Relaxed structures from a DFT study of these cases:
- a 2-atom Ta cluster on bare Si(100), with buckled dimers (p(2×2))
- a single Ta adatom on bare Si(100), with buckled dimers (p(2×2))
- a 3-atom Ta cluster on bare Si(100), with buckled dimers (p(2×2))
- a 4-atom Ta cluster on bare Si(100), with buckled dimers (p(2×2))
- a 5-atom Ta cluster on bare Si(100), with buckled dimers (p(2×2))
- a 6-atom Ta cluster on bare Si(100), with buckled dimers (p(2×2))

They can include metastable forms and reference structures, such as a clean host or a free molecule. Learned potentials proposed many of the starting structures, and made any amorphous part.

A slab (H16Si56Ta6), relaxed in PBEsol with the first 32 atoms held:
78
Lattice="10.8715 0 0 0 10.8715 0 0 0 27.7" pbc="T T F"
H 0.814 0.798 2.007
H 6.227 0.815 2
H 1.92 1.904 2.007
H 7.338 1.927 2
H 3.515 3.532 2.007
H 8.969 3.509 2
H 4.622 4.638 2.007
H 10.08 4.621 2
H 6.25 6.233 2.007
H 0.791 6.251 2
H 7.356 7.34 2.007
H 1.903 7.362 2
H 3.533 8.945 2
H 8.951 8.968 2.007
H 4.644 10.056 2
H 10.057 10.074 2.007
Si 0 0 2.928
Si 5.436 0 2.928
Si 2.718 2.718 2.928
Si 8.154 2.718 2.928
Si 0 5.436 2.928
Si 5.436 5.436 2.928
Si 2.718 8.154 2.928
Si 8.154 8.154 2.928
Si 4.077 1.359 4.287
Si 9.513 1.359 4.287
Si 1.359 4.077 4.287
Si 6.795 4.077 4.287
Si 4.077 6.795 4.287
Si 9.513 6.795 4.287
Si 1.359 9.513 4.287
Si 6.795 9.513 4.287
Si 2.717 0.012 5.645
Si 8.139 0.021 5.638
Si 5.462 2.697 5.637
Si 10.83 2.765 5.649
Si 2.718 5.416 5.631
Si 8.195 5.399 5.649
Si 10.857 8.149 5.631
Si 5.442 8.158 5.644
Si 1.323 1.382 6.922
Si 4.098 4.063 6.945
Si 6.813 6.764 6.922
Si 9.505 9.528 6.946
Si 1.208 6.639 6.982
Si 4.125 9.566 7.024
Si 6.875 1.433 7.063
Si 9.479 4.048 7.142
Si 2.641 8.077 8.064
Si 2.656 2.767 8.225
Si 8.201 8.093 8.225
Si 10.787 0.094 8.259
Si 5.529 5.351 8.257
Si 5.532 0.096 8.45
Si 8.159 2.724 8.634
Si 10.829 5.394 8.596
Si 3.779 1.313 9.641
Si 4.224 6.699 9.593
Si 6.749 9.214 9.646
Si 1.265 9.662 9.594
Si 9.629 1.309 9.883
Si 1.423 3.925 9.859
Si 6.744 4.194 9.883
Si 9.358 6.858 9.859
Ta 3.855 9.29 9.91
Ta 1.644 7.082 10.212
Ta 5.859 0.424 11.035
Si 5.058 2.906 11.05
Si 3.318 4.805 11.09
Si 10.24 8.753 11.091
Si 8.341 10.495 11.051
Si 2.226 0.552 11.255
Si 5.989 7.656 11.255
Si 0.442 2.306 11.366
Si 7.743 5.874 11.367
Ta 3.615 7.173 12.038
Ta 1.736 9.051 12.039
Ta 4.32 9.758 12.456

A slab (H16Si56Ta6), relaxed in rev-vdW-DF2 with the first 32 atoms held:
78
Lattice="10.8715 0 0 0 10.8715 0 0 0 27.7" pbc="T T F"
H 0.814 0.798 2.007
H 6.227 0.815 2
H 1.92 1.904 2.007
H 7.338 1.927 2
H 3.515 3.532 2.007
H 8.969 3.509 2
H 4.622 4.638 2.007
H 10.08 4.621 2
H 6.25 6.233 2.007
H 0.791 6.251 2
H 7.356 7.34 2.007
H 1.903 7.362 2
H 3.533 8.945 2
H 8.951 8.968 2.007
H 4.644 10.056 2
H 10.057 10.074 2.007
Si 0 0 2.928
Si 5.436 0 2.928
Si 2.718 2.718 2.928
Si 8.154 2.718 2.928
Si 0 5.436 2.928
Si 5.436 5.436 2.928
Si 2.718 8.154 2.928
Si 8.154 8.154 2.928
Si 4.077 1.359 4.287
Si 9.513 1.359 4.287
Si 1.359 4.077 4.287
Si 6.795 4.077 4.287
Si 4.077 6.795 4.287
Si 9.513 6.795 4.287
Si 1.359 9.513 4.287
Si 6.795 9.513 4.287
Si 2.725 5.41 5.645
Si 10.851 8.156 5.646
Si 2.716 0.015 5.659
Si 8.143 0.012 5.651
Si 5.453 2.702 5.651
Si 10.835 2.761 5.661
Si 8.192 5.404 5.661
Si 5.446 8.158 5.659
Si 1.33 1.391 6.953
Si 4.095 4.06 6.989
Si 1.224 6.655 6.991
Si 6.822 6.771 6.954
Si 9.5 9.527 6.989
Si 4.136 9.577 7.049
Si 6.856 1.416 7.072
Si 9.479 4.048 7.156
Si 2.657 8.087 8.099
Si 10.793 0.1 8.295
Si 2.675 2.746 8.292
Si 5.536 5.356 8.295
Si 8.183 8.111 8.292
Si 5.539 0.101 8.525
Si 8.144 2.708 8.636
Si 10.845 5.409 8.602
Si 4.267 6.73 9.644
Si 1.295 9.705 9.647
Si 3.703 1.3 9.805
Si 6.739 9.143 9.804
Si 9.606 1.316 9.917
Si 1.403 3.941 9.893
Si 6.753 4.171 9.917
Si 9.377 6.839 9.894
Ta 3.89 9.325 9.956
Ta 1.679 7.116 10.26
Ta 5.904 0.475 11.07
Si 5.05 2.936 11.144
Si 8.367 10.49 11.148
Si 3.28 4.837 11.176
Si 10.271 8.718 11.176
Si 2.003 0.673 11.364
Si 6.106 7.44 11.358
Si 0.268 2.459 11.453
Si 7.893 5.706 11.454
Ta 3.683 7.208 12.115
Ta 1.77 9.12 12.117
Ta 4.36 9.8 12.503
